Relaxed point defects in Zn3TeSe2 (P3m1)

Each is one defect in a periodic cell, named by the atoms that it adds and removes. Nearby atoms may have rearranged, and its site needn't be the most stable one. Unless it was free, the lattice is the bulk crystal's, which may come from another functional.

One Se vacancy (Se27Te14Zn42, charge +2), relaxed in r2SCAN:
83
Lattice="8.2333 7.1303 0 10.2917 -3.5651 0 4.1167 0 -20.1372" pbc="T T T"
Zn 16.519 0.015 -20.062
Zn 14.392 3.492 -20.059
Zn 18.478 3.621 -20.064
Zn 12.361 7.12 -20.112
Zn 7.669 -0.315 -19.899
Zn 12.906 -0.331 -19.895
Zn 10.296 4.219 -19.896
Te 4.116 -0.004 -17.478
Te 16.433 0.006 -17.462
Te 18.534 3.531 -17.468
Te 14.431 3.583 -17.46
Te 8.252 0.006 -17.445
Te 12.317 0.01 -17.443
Te 10.286 3.53 -17.439
Zn 10.287 -1.253 -16.433
Zn 14.384 -1.196 -16.42
Zn 8.175 2.403 -16.439
Zn 12.403 2.409 -16.435
Zn 16.472 2.38 -16.426
Zn 10.314 5.935 -16.418
Zn 14.404 5.966 -16.411
Te 10.289 -1.196 -13.843
Te 14.402 -1.196 -13.831
Te 8.227 2.37 -13.848
Te 12.345 2.371 -13.843
Te 16.463 2.374 -13.835
Te 10.287 5.937 -13.831
Te 14.399 5.936 -13.825
Zn 12.348 -2.379 -12.833
Zn 6.173 1.191 -12.829
Zn 10.288 1.189 -12.847
Zn 14.409 1.193 -12.838
Zn 8.228 4.748 -12.84
Zn 12.344 4.75 -12.832
Zn 16.465 4.753 -12.837
Se 12.347 -2.381 -10.4
Se 6.174 1.189 -10.398
Se 10.285 1.181 -10.414
Se 14.407 1.184 -10.404
Se 8.233 4.747 -10.408
Se 12.347 4.747 -10.4
Se 16.466 4.752 -10.404
Zn 4.118 0 -9.668
Zn 8.233 0.003 -9.666
Zn 12.346 0.004 -9.676
Zn 6.18 3.57 -9.666
Zn 10.29 3.56 -9.677
Zn 14.409 3.565 -9.674
Zn 18.523 3.562 -9.673
Se 4.121 0.004 -7.197
Se 8.23 0.002 -7.195
Se 12.34 0.006 -7.209
Se 6.175 3.556 -7.195
Se 10.304 3.568 -7.212
Se 14.413 3.557 -7.207
Se 18.526 3.562 -7.21
Zn 6.177 -1.206 -6.492
Zn 10.292 -1.188 -6.489
Zn 4.095 2.396 -6.491
Zn 8.26 2.395 -6.493
Zn 12.358 2.381 -6.476
Zn 16.475 2.377 -6.491
Zn 10.294 5.948 -6.49
Se 6.171 -1.22 -3.976
Se 10.316 -1.199 -4.011
Se 4.096 2.391 -3.977
Se 8.254 2.38 -3.979
Se 12.351 2.377 -3.996
Se 16.459 2.403 -4.01
Se 10.266 5.921 -4.009
Zn 6.176 1.186 -3.828
Zn 8.284 -2.354 -3.264
Zn 2.049 1.14 -3.27
Zn 10.325 1.149 -3.275
Zn 14.43 1.237 -3.265
Zn 8.19 4.784 -3.267
Zn 12.301 4.758 -3.269
Se 8.234 -2.429 -0.784
Se 2.025 1.216 -0.791
Se 10.352 1.166 -0.792
Se 14.38 1.253 -0.78
Se 12.296 4.71 -0.786
Se 8.281 4.754 -0.789

One Se vacancy (Se27Te14Zn42, charge -2), relaxed in r2SCAN:
83
Lattice="8.2333 7.1303 0 10.2917 -3.5651 0 4.1167 0 -20.1372" pbc="T T T"
Te 10.296 3.488 -17.747
Te 8.291 -0.035 -17.617
Te 12.375 -0.05 -17.479
Te 4.142 -0.023 -17.507
Te 16.464 -0.03 -17.521
Te 14.407 3.536 -17.504
Te 18.537 3.549 -17.497
Zn 8.281 2.337 -16.617
Zn 12.307 2.355 -16.575
Zn 10.309 5.84 -16.631
Zn 14.468 5.944 -16.56
Zn 10.293 -1.179 -16.472
Zn 14.434 -1.215 -16.48
Zn 16.476 2.349 -16.528
Te 8.246 2.359 -13.939
Te 12.334 2.368 -13.909
Te 16.458 2.358 -13.87
Te 10.291 5.899 -13.943
Te 14.417 5.927 -13.89
Te 10.289 -1.214 -13.834
Te 14.413 -1.219 -13.84
Zn 12.353 -2.431 -12.873
Zn 6.21 1.181 -12.871
Zn 10.289 1.191 -12.868
Zn 14.385 1.182 -12.875
Zn 8.242 4.732 -12.893
Zn 12.346 4.744 -12.887
Zn 16.456 4.74 -12.845
Se 12.348 -2.399 -10.415
Se 6.176 1.186 -10.416
Se 10.28 1.184 -10.413
Se 14.39 1.189 -10.416
Se 8.226 4.748 -10.434
Se 12.341 4.747 -10.427
Se 16.456 4.746 -10.393
Zn 4.12 -0.006 -9.621
Zn 8.227 0.003 -9.612
Zn 12.337 -0.009 -9.634
Zn 6.168 3.57 -9.637
Zn 10.282 3.567 -9.634
Zn 14.395 3.57 -9.612
Zn 18.521 3.56 -9.624
Se 4.121 0.002 -7.177
Se 8.206 0.004 -7.167
Se 12.332 -0.002 -7.185
Se 6.153 3.568 -7.191
Se 10.261 3.58 -7.189
Se 14.38 3.578 -7.164
Se 18.5 3.567 -7.177
Zn 10.27 -1.172 -6.383
Zn 4.11 2.38 -6.36
Zn 8.201 2.386 -6.366
Zn 12.315 2.383 -6.402
Zn 16.435 2.378 -6.379
Zn 10.286 5.969 -6.389
Zn 6.162 -1.179 -6.268
Se 10.251 -1.17 -3.952
Se 12.269 2.403 -3.968
Se 16.439 2.358 -3.951
Se 10.313 5.994 -3.961
Se 6.18 -1.095 -3.858
Se 4.088 2.413 -3.938
Se 8.177 2.419 -3.934
Zn 8.163 -2.379 -3.196
Zn 10.204 1.224 -3.166
Zn 14.313 1.211 -3.195
Zn 8.288 4.787 -3.199
Zn 12.414 4.793 -3.195
Zn 12.329 -2.303 -3.131
Zn 6.132 1.956 -2.369
Se 14.245 1.191 -0.754
Se 12.367 4.742 -0.75
Se 8.267 4.803 -0.757
Se 8.29 -2.51 -0.749
Se 2.189 1.203 -0.725
Se 10.02 1.157 -0.72
Zn 6.111 3.391 -0.425
Zn 5.354 -0.182 -0.059
Zn 7.802 -0.131 -0.054
Zn 0.159 0.039 -0.062
Zn 12.148 -0.031 -0.082
Zn 14.393 3.516 -0.053
Zn 10.278 3.557 -0.049

One Se vacancy (Se27Te14Zn42, charge +1, atomic moments summing to 0.4 μB), relaxed in r2SCAN:
83
Lattice="8.2333 7.1303 0 10.2917 -3.5651 0 4.1167 0 -20.1372" pbc="T T T"
Zn 12.524 -0.098 -20.089
Zn 4.132 -0.007 -20.112
Zn 16.475 0.005 -20.094
Zn 14.403 3.538 -20.101
Zn 18.52 3.593 -20.105
Zn 7.976 -0.158 -20.025
Zn 10.292 3.878 -20.039
Te 4.122 -0.007 -17.484
Te 8.258 0.005 -17.467
Te 12.332 0.01 -17.497
Te 16.443 -0.001 -17.473
Te 10.293 3.543 -17.476
Te 18.536 3.545 -17.481
Te 14.419 3.58 -17.478
Zn 10.309 -1.216 -16.46
Zn 14.387 -1.195 -16.463
Zn 8.21 2.399 -16.46
Zn 12.377 2.391 -16.461
Zn 16.47 2.382 -16.464
Zn 10.307 5.941 -16.461
Zn 14.415 5.959 -16.451
Te 10.29 -1.195 -13.852
Te 14.397 -1.193 -13.851
Te 8.227 2.369 -13.851
Te 12.348 2.37 -13.85
Te 16.465 2.375 -13.853
Te 10.289 5.936 -13.851
Te 14.406 5.942 -13.844
Zn 12.347 -2.378 -12.838
Zn 6.166 1.192 -12.836
Zn 10.29 1.188 -12.848
Zn 14.416 1.19 -12.844
Zn 8.229 4.754 -12.847
Zn 12.349 4.753 -12.843
Zn 16.464 4.753 -12.843
Se 12.345 -2.383 -10.402
Se 6.168 1.186 -10.399
Se 10.286 1.183 -10.406
Se 14.407 1.186 -10.403
Se 8.224 4.748 -10.408
Se 12.341 4.751 -10.403
Se 16.461 4.753 -10.405
Zn 12.348 0.004 -9.661
Zn 10.282 3.564 -9.662
Zn 14.404 3.568 -9.659
Zn 18.518 3.564 -9.66
Zn 4.112 0.001 -9.646
Zn 8.231 0.006 -9.649
Zn 6.174 3.569 -9.645
Se 4.12 0.003 -7.184
Se 8.23 0.002 -7.187
Se 12.35 0.001 -7.197
Se 6.175 3.557 -7.185
Se 10.293 3.565 -7.198
Se 14.409 3.566 -7.197
Se 18.52 3.562 -7.201
Zn 10.292 -1.187 -6.467
Zn 12.358 2.386 -6.46
Zn 16.465 2.374 -6.47
Zn 10.294 5.951 -6.47
Zn 6.177 -1.188 -6.448
Zn 4.109 2.389 -6.443
Zn 8.248 2.388 -6.448
Se 6.178 -1.211 -3.96
Se 10.302 -1.202 -3.995
Se 4.115 2.365 -3.951
Se 8.243 2.367 -3.963
Se 12.35 2.372 -3.991
Se 16.46 2.376 -3.997
Se 10.278 5.922 -4
Zn 6.187 1.173 -3.419
Zn 8.209 4.763 -3.25
Zn 8.267 -2.381 -3.235
Zn 2.049 1.151 -3.247
Zn 10.315 1.163 -3.246
Zn 14.415 1.21 -3.242
Zn 12.327 4.754 -3.249
Se 8.244 -2.404 -0.771
Se 2.055 1.193 -0.777
Se 10.309 1.19 -0.781
Se 14.379 1.204 -0.774
Se 8.267 4.746 -0.783
Se 12.339 4.734 -0.779

One Te vacancy (Se28Te13Zn42, charge +2), relaxed in r2SCAN:
83
Lattice="8.2333 7.1303 0 10.2917 -3.5651 0 4.1167 0 -20.1372" pbc="T T T"
Te 12.309 -0.066 -17.516
Te 16.482 -0.065 -17.521
Te 8.172 0.048 -17.516
Te 10.37 3.593 -17.52
Te 14.381 3.557 -17.52
Te 18.558 3.596 -17.529
Zn 16.487 2.359 -16.511
Zn 10.22 -1.174 -16.438
Zn 12.362 2.325 -16.435
Zn 8.294 2.415 -16.435
Zn 14.399 -0.741 -16.252
Zn 20.201 2.167 -16.245
Zn 14.777 5.711 -16.248
Te 16.469 2.373 -13.879
Te 10.25 -1.184 -13.845
Te 14.409 -1.224 -13.769
Te 12.359 2.343 -13.842
Te 8.261 2.403 -13.845
Te 10.313 5.952 -13.764
Te 14.378 5.951 -13.77
Zn 12.287 -2.341 -12.798
Zn 6.242 1.227 -12.797
Zn 10.292 1.192 -12.81
Zn 14.432 1.2 -12.803
Zn 12.35 4.686 -12.789
Zn 16.461 4.733 -12.797
Zn 8.212 4.771 -12.785
Se 12.34 -2.37 -10.384
Se 6.178 1.188 -10.383
Se 10.29 1.183 -10.394
Se 14.41 1.189 -10.387
Se 12.346 4.744 -10.377
Se 16.466 4.741 -10.382
Se 8.226 4.753 -10.373
Zn 4.11 0.004 -9.637
Zn 8.24 -0.003 -9.631
Zn 12.35 0.011 -9.624
Zn 6.172 3.57 -9.621
Zn 10.286 3.559 -9.629
Zn 14.409 3.562 -9.622
Zn 18.525 3.568 -9.616
Se 4.114 0 -7.192
Se 8.232 -0.004 -7.185
Se 12.35 0 -7.18
Se 6.175 3.566 -7.18
Se 10.29 3.562 -7.184
Se 14.41 3.562 -7.179
Se 18.522 3.561 -7.174
Zn 6.173 -1.186 -6.453
Zn 4.122 2.382 -6.453
Zn 8.232 2.379 -6.453
Zn 10.293 -1.186 -6.448
Zn 12.353 2.38 -6.446
Zn 16.466 2.378 -6.436
Zn 10.293 5.943 -6.45
Se 6.164 -1.183 -3.987
Se 10.295 -1.19 -3.98
Se 4.128 2.378 -3.988
Se 8.236 2.366 -3.985
Se 12.351 2.375 -3.983
Se 16.467 2.376 -3.969
Se 10.291 5.942 -3.982
Zn 8.218 -2.359 -3.283
Zn 2.082 1.201 -3.287
Zn 10.303 1.194 -3.264
Zn 14.404 1.191 -3.264
Zn 8.241 4.736 -3.28
Zn 12.349 4.753 -3.268
Zn 6.179 1.192 -3.248
Se 8.224 -2.361 -0.781
Se 2.075 1.199 -0.785
Se 6.17 1.189 -0.76
Se 10.283 1.216 -0.777
Se 14.385 1.17 -0.78
Se 8.231 4.731 -0.775
Se 12.382 4.748 -0.784
Zn 18.531 3.569 -0.603
Zn 14.419 3.524 -0.058
Zn 6.137 3.573 -0.052
Zn 10.338 3.597 -0.051
Zn 4.13 -0.027 -0.048
Zn 8.252 0.039 -0.046
Zn 12.309 0.029 -0.047

One Te vacancy (Se28Te13Zn42, charge -2), relaxed in r2SCAN:
83
Lattice="8.2333 7.1303 0 10.2917 -3.5651 0 4.1167 0 -20.1372" pbc="T T T"
Zn 12.295 0.029 -20.056
Zn 16.5 0.045 -20.051
Zn 8.194 0.068 -20.036
Zn 10.333 3.649 -20.037
Zn 14.377 3.623 -20.025
Zn 18.559 3.628 -20.043
Zn 14.401 -3.263 -19.904
Zn 14.363 -2.411 -17.665
Te 12.376 -0.252 -17.461
Te 16.285 -0.173 -17.458
Te 7.941 -0.039 -17.405
Te 18.802 3.404 -17.42
Te 10.415 3.598 -17.409
Te 14.456 3.666 -17.395
Zn 10.126 -1.273 -16.594
Zn 12.471 2.194 -16.555
Zn 8.232 2.426 -16.558
Zn 16.554 2.282 -16.535
Zn 11.099 6.108 -16.491
Zn 13.629 6.147 -16.478
Te 14.406 -1.242 -14.03
Te 10.292 -1.235 -13.905
Te 8.212 2.345 -13.878
Te 12.371 2.345 -13.875
Te 16.465 2.338 -13.869
Te 10.315 5.919 -13.849
Te 14.402 5.926 -13.835
Zn 12.422 -2.368 -12.899
Zn 14.407 1.061 -12.917
Zn 6.092 1.203 -12.876
Zn 10.291 1.159 -12.934
Zn 8.253 4.729 -12.897
Zn 16.474 4.737 -12.893
Zn 12.361 4.736 -12.84
Se 12.347 -2.376 -10.419
Se 6.172 1.187 -10.402
Se 10.288 1.175 -10.441
Se 14.413 1.174 -10.429
Se 8.236 4.743 -10.416
Se 12.348 4.73 -10.375
Se 16.469 4.74 -10.411
Zn 4.111 0.003 -9.663
Zn 8.235 0.002 -9.666
Zn 12.352 0.005 -9.67
Zn 10.285 3.548 -9.652
Zn 6.179 3.565 -9.656
Zn 18.535 3.562 -9.661
Zn 14.416 3.549 -9.65
Se 4.102 0.016 -7.195
Se 8.226 0.021 -7.188
Se 12.349 0.026 -7.194
Se 6.185 3.583 -7.186
Se 10.287 3.571 -7.176
Se 14.415 3.575 -7.175
Se 18.531 3.583 -7.187
Zn 6.161 -1.159 -6.422
Zn 10.291 -1.157 -6.418
Zn 4.123 2.406 -6.43
Zn 8.234 2.398 -6.376
Zn 12.353 2.4 -6.39
Zn 16.483 2.397 -6.4
Zn 10.288 5.954 -6.4
Se 6.144 -1.124 -3.974
Se 10.291 -1.133 -3.973
Se 4.133 2.434 -3.984
Se 16.473 2.418 -3.953
Se 8.231 2.442 -3.916
Se 12.348 2.409 -3.933
Se 10.295 5.972 -3.947
Zn 8.21 -2.31 -3.227
Zn 12.37 -2.321 -3.221
Zn 14.42 1.235 -3.15
Zn 6.171 1.249 -3.143
Zn 10.279 1.237 -3.124
Zn 8.239 4.832 -3.077
Zn 12.356 4.797 -3.132
Se 8.174 -2.298 -0.826
Se 2.101 1.272 -0.814
Se 10.274 1.237 -0.686
Se 14.424 1.244 -0.711
Se 6.148 1.26 -0.695
Se 12.353 4.794 -0.686
Se 8.242 4.907 -0.636

One Te vacancy (Se28Te13Zn42, charge +1, atomic moments summing to 0.4 μB), loosely relaxed in r2SCAN:
83
Lattice="8.2333 7.1303 0 10.2917 -3.5651 0 4.1167 0 -20.1372" pbc="T T T"
Zn 8.272 -0.016 -20.131
Zn 12.381 0.037 -20.111
Zn 16.451 0.016 -20.099
Zn 18.538 3.526 -20.092
Zn 10.281 3.583 -20.071
Te 12.319 -0.102 -17.48
Te 16.362 -0.149 -17.46
Te 8.176 0.104 -17.491
Te 18.647 3.506 -17.462
Te 14.446 3.597 -17.484
Te 10.41 3.74 -17.442
Zn 10.181 -1.227 -16.502
Zn 12.386 2.315 -16.499
Zn 16.522 2.295 -16.508
Zn 8.305 2.529 -16.47
Zn 10.662 6.227 -16.471
Zn 14.3 -1.488 -16.447
Zn 14.558 5.898 -16.33
Te 10.259 -1.19 -13.876
Te 8.221 2.399 -13.86
Te 12.331 2.374 -13.878
Te 16.441 2.37 -13.889
Te 10.295 5.972 -13.876
Te 14.356 -1.211 -13.844
Te 14.358 5.96 -13.783
Zn 10.272 1.192 -12.858
Zn 14.383 1.198 -12.871
Zn 16.456 4.745 -12.857
Zn 8.218 4.785 -12.871
Zn 12.298 -2.37 -12.803
Zn 6.154 1.25 -12.831
Zn 12.29 4.738 -12.818
Se 12.318 -2.369 -10.379
Se 6.157 1.196 -10.402
Se 10.266 1.179 -10.419
Se 14.388 1.181 -10.428
Se 12.325 4.743 -10.39
Se 16.442 4.741 -10.415
Se 8.221 4.76 -10.426
Zn 8.21 -0.013 -9.652
Zn 4.098 0.004 -9.647
Zn 12.328 0.018 -9.637
Zn 6.165 3.586 -9.65
Zn 10.264 3.555 -9.644
Zn 14.394 3.555 -9.647
Zn 18.498 3.565 -9.634
Se 4.102 -0.002 -7.191
Se 8.218 -0.012 -7.193
Se 12.338 0 -7.178
Se 6.167 3.565 -7.192
Se 10.279 3.559 -7.186
Se 14.393 3.556 -7.188
Se 18.503 3.559 -7.177
Zn 6.159 -1.191 -6.44
Zn 10.28 -1.184 -6.426
Zn 4.114 2.385 -6.437
Zn 8.224 2.369 -6.446
Zn 12.34 2.378 -6.42
Zn 16.448 2.373 -6.42
Zn 10.28 5.942 -6.439
Se 6.18 -1.183 -3.97
Se 10.297 -1.191 -3.96
Se 4.134 2.369 -3.972
Se 8.239 2.363 -3.976
Se 12.355 2.374 -3.954
Se 16.462 2.365 -3.956
Se 10.299 5.93 -3.969
Zn 2.088 1.189 -3.256
Zn 8.242 4.734 -3.253
Zn 8.227 -2.371 -3.243
Zn 6.196 1.189 -3.194
Zn 10.299 1.195 -3.209
Zn 14.404 1.175 -3.205
Zn 12.367 4.754 -3.218
Se 8.225 -2.366 -0.755
Se 2.089 1.194 -0.766
Se 8.244 4.738 -0.76
Se 6.189 1.205 -0.721
Se 10.3 1.212 -0.738
Se 14.401 1.163 -0.737
Se 12.394 4.754 -0.749
Zn 18.539 3.577 -0.521
Zn 10.343 3.611 -0.003

One Te vacancy (Se28Te13Zn42, charge -1, atomic moments summing to 0.5 μB), relaxed in r2SCAN:
83
Lattice="8.2333 7.1303 0 10.2917 -3.5651 0 4.1167 0 -20.1372" pbc="T T T"
Zn 12.31 0.053 -20.066
Zn 16.493 0.062 -20.064
Zn 8.207 0.056 -20.039
Zn 10.327 3.638 -20.047
Zn 14.403 3.624 -20.047
Zn 18.545 3.609 -20.045
Zn 14.407 -3.336 -19.93
Zn 14.374 -2.316 -17.458
Te 12.382 -0.267 -17.472
Te 16.3 -0.187 -17.465
Te 8.005 -0.024 -17.407
Te 18.755 3.39 -17.418
Te 10.422 3.603 -17.415
Te 14.442 3.672 -17.412
Zn 10.15 -1.294 -16.551
Zn 12.473 2.186 -16.534
Zn 16.517 2.277 -16.492
Zn 8.244 2.431 -16.521
Zn 10.993 6.124 -16.543
Zn 13.742 6.18 -16.54
Te 14.401 -1.246 -14.065
Te 10.293 -1.229 -13.893
Te 8.219 2.347 -13.872
Te 12.372 2.336 -13.874
Te 16.457 2.341 -13.858
Te 10.332 5.929 -13.897
Te 14.379 5.948 -13.894
Zn 12.426 -2.366 -12.894
Zn 14.405 1.052 -12.911
Zn 6.085 1.214 -12.881
Zn 10.293 1.163 -12.907
Zn 8.261 4.738 -12.91
Zn 16.457 4.751 -12.908
Zn 12.363 4.736 -12.848
Se 12.347 -2.375 -10.426
Se 6.163 1.191 -10.416
Se 10.286 1.179 -10.432
Se 14.413 1.169 -10.436
Se 12.346 4.737 -10.393
Se 8.242 4.752 -10.436
Se 16.454 4.751 -10.434
Zn 4.108 0.004 -9.653
Zn 8.227 0.008 -9.666
Zn 12.353 0.005 -9.666
Zn 6.183 3.571 -9.661
Zn 14.412 3.551 -9.661
Zn 18.524 3.569 -9.677
Zn 10.283 3.555 -9.65
Se 4.11 0.011 -7.184
Se 8.228 0.021 -7.188
Se 12.346 0.023 -7.192
Se 6.178 3.581 -7.186
Se 10.281 3.578 -7.177
Se 14.413 3.574 -7.184
Se 18.527 3.586 -7.199
Zn 6.174 -1.166 -6.413
Zn 10.288 -1.162 -6.417
Zn 4.115 2.4 -6.424
Zn 8.229 2.401 -6.384
Zn 12.348 2.403 -6.406
Zn 16.482 2.399 -6.413
Zn 10.284 5.962 -6.406
Se 10.285 -1.143 -3.956
Se 4.119 2.416 -3.965
Se 16.468 2.412 -3.951
Se 6.163 -1.139 -3.95
Se 8.226 2.446 -3.913
Se 12.349 2.409 -3.94
Se 10.295 5.974 -3.941
Zn 8.225 -2.334 -3.197
Zn 12.351 -2.332 -3.2
Zn 6.171 1.244 -3.155
Zn 14.412 1.224 -3.168
Zn 10.281 1.241 -3.148
Zn 8.238 4.839 -3.099
Zn 12.358 4.792 -3.148
Se 8.207 -2.317 -0.755
Se 2.074 1.257 -0.755
Se 10.277 1.243 -0.697
Se 14.424 1.232 -0.716
Se 6.149 1.251 -0.695
Se 12.366 4.794 -0.693
Se 8.245 4.902 -0.628

One Zn vacancy (Se28Te14Zn41, charge -2), relaxed in r2SCAN:
83
Lattice="8.2333 7.1303 0 10.2917 -3.5651 0 4.1167 0 -20.1372" pbc="T T T"
Zn 8.214 0.016 -20.078
Zn 14.405 3.542 -20.082
Zn 10.296 3.574 -20.091
Zn 18.544 3.582 -20.083
Zn 12.324 0.023 -19.97
Zn 16.492 0.017 -19.977
Zn 12.352 7.106 -19.976
Te 8.242 -0.001 -17.459
Te 10.293 3.569 -17.471
Te 14.4 3.561 -17.463
Te 18.523 3.563 -17.464
Te 12.568 -0.125 -17.411
Te 16.261 -0.124 -17.417
Te 4.128 0.237 -17.412
Zn 10.391 -1.123 -16.557
Zn 12.336 2.263 -16.558
Zn 16.476 2.271 -16.562
Zn 8.148 2.453 -16.562
Zn 10.397 5.997 -16.56
Zn 14.323 5.989 -16.553
Te 14.409 -1.196 -14.035
Te 10.31 -1.208 -13.883
Te 8.22 2.361 -13.884
Te 12.368 2.365 -13.885
Te 16.442 2.361 -13.886
Te 10.287 5.955 -13.887
Te 14.41 5.959 -13.879
Zn 12.444 -2.328 -12.901
Zn 14.407 1.081 -12.901
Zn 6.089 1.245 -12.899
Zn 10.299 1.187 -12.915
Zn 8.23 4.755 -12.918
Zn 12.349 4.756 -12.916
Zn 16.469 4.751 -12.915
Se 12.347 -2.381 -10.418
Se 6.174 1.185 -10.417
Se 10.291 1.184 -10.431
Se 14.408 1.186 -10.418
Se 12.346 4.75 -10.43
Se 8.23 4.751 -10.433
Se 16.466 4.751 -10.43
Zn 4.116 0.003 -9.669
Zn 8.235 0.005 -9.675
Zn 12.353 0.001 -9.669
Zn 6.177 3.567 -9.671
Zn 10.287 3.566 -9.679
Zn 14.408 3.566 -9.675
Zn 18.526 3.564 -9.673
Se 4.117 -0.005 -7.193
Se 8.234 -0.002 -7.199
Se 12.347 -0.001 -7.193
Se 6.177 3.564 -7.196
Se 10.289 3.561 -7.202
Se 14.409 3.563 -7.197
Se 18.524 3.563 -7.197
Zn 6.181 -1.186 -6.418
Zn 10.288 -1.184 -6.415
Zn 4.121 2.381 -6.419
Zn 8.234 2.378 -6.416
Zn 12.349 2.381 -6.418
Zn 16.471 2.38 -6.419
Zn 10.291 5.94 -6.42
Se 6.176 -1.191 -3.965
Se 10.288 -1.19 -3.964
Se 4.112 2.378 -3.967
Se 8.232 2.374 -3.965
Se 12.346 2.375 -3.967
Se 16.466 2.38 -3.968
Se 10.293 5.941 -3.968
Zn 8.233 -2.374 -3.15
Zn 2.056 1.192 -3.157
Zn 6.172 1.192 -3.173
Zn 10.292 1.191 -3.157
Zn 14.409 1.197 -3.173
Zn 8.234 4.759 -3.178
Zn 12.354 4.754 -3.173
Se 8.244 -2.369 -0.725
Se 2.047 1.191 -0.729
Se 6.165 1.19 -0.739
Se 10.292 1.173 -0.73
Se 14.411 1.197 -0.74
Se 8.238 4.749 -0.744
Se 12.347 4.752 -0.737

One Zn vacancy (Se28Te14Zn41, charge -1, atomic moments summing to 0.7 μB), relaxed in r2SCAN:
83
Lattice="8.2333 7.1303 0 10.2917 -3.5651 0 4.1167 0 -20.1372" pbc="T T T"
Zn 8.227 0.012 -20.108
Zn 14.399 3.55 -20.111
Zn 10.295 3.569 -20.113
Zn 18.538 3.576 -20.114
Zn 12.342 0.014 -20.018
Zn 16.478 0.011 -20.044
Zn 12.356 7.107 -19.999
Te 8.287 -0.019 -17.467
Te 18.529 3.531 -17.475
Te 10.239 3.571 -17.472
Te 14.362 3.575 -17.473
Te 12.588 -0.113 -17.43
Te 16.253 -0.094 -17.444
Te 4.15 0.248 -17.425
Zn 10.413 -1.183 -16.504
Zn 12.293 2.269 -16.536
Zn 16.423 2.309 -16.523
Zn 8.117 2.395 -16.505
Zn 10.411 5.989 -16.528
Zn 14.34 5.988 -16.529
Te 14.417 -1.183 -14.057
Te 10.325 -1.207 -13.867
Te 8.21 2.366 -13.868
Te 12.367 2.369 -13.886
Te 16.442 2.369 -13.879
Te 10.299 5.966 -13.881
Te 14.415 5.967 -13.877
Zn 12.469 -2.321 -12.876
Zn 14.403 1.078 -12.882
Zn 6.072 1.242 -12.871
Zn 10.3 1.192 -12.897
Zn 8.236 4.764 -12.903
Zn 12.356 4.754 -12.895
Zn 16.468 4.755 -12.892
Se 12.351 -2.378 -10.413
Se 6.17 1.188 -10.409
Se 10.29 1.188 -10.43
Se 14.407 1.189 -10.418
Se 8.231 4.752 -10.434
Se 12.348 4.754 -10.427
Se 16.468 4.752 -10.427
Zn 8.234 0.007 -9.667
Zn 12.354 0.004 -9.662
Zn 6.175 3.571 -9.659
Zn 10.29 3.57 -9.669
Zn 14.408 3.568 -9.668
Zn 18.529 3.563 -9.665
Zn 4.114 0.005 -9.649
Se 4.117 -0.004 -7.183
Se 8.234 0 -7.197
Se 12.348 0 -7.191
Se 6.177 3.566 -7.192
Se 10.29 3.563 -7.2
Se 14.41 3.564 -7.196
Se 18.524 3.564 -7.195
Zn 6.183 -1.187 -6.421
Zn 10.289 -1.183 -6.419
Zn 4.121 2.382 -6.421
Zn 8.235 2.38 -6.422
Zn 12.351 2.382 -6.423
Zn 16.47 2.382 -6.42
Zn 10.29 5.941 -6.421
Se 6.179 -1.189 -3.964
Se 10.29 -1.194 -3.964
Se 4.116 2.373 -3.964
Se 8.235 2.376 -3.966
Se 12.349 2.378 -3.968
Se 16.461 2.375 -3.964
Se 10.291 5.94 -3.964
Zn 8.233 -2.377 -3.171
Zn 2.06 1.192 -3.175
Zn 6.179 1.193 -3.184
Zn 10.296 1.189 -3.187
Zn 14.403 1.189 -3.191
Zn 8.232 4.76 -3.19
Zn 12.355 4.759 -3.192
Se 8.243 -2.378 -0.73
Se 2.053 1.186 -0.734
Se 6.177 1.186 -0.737
Se 10.291 1.178 -0.746
Se 14.406 1.188 -0.742
Se 12.345 4.749 -0.742
Se 8.23 4.75 -0.744
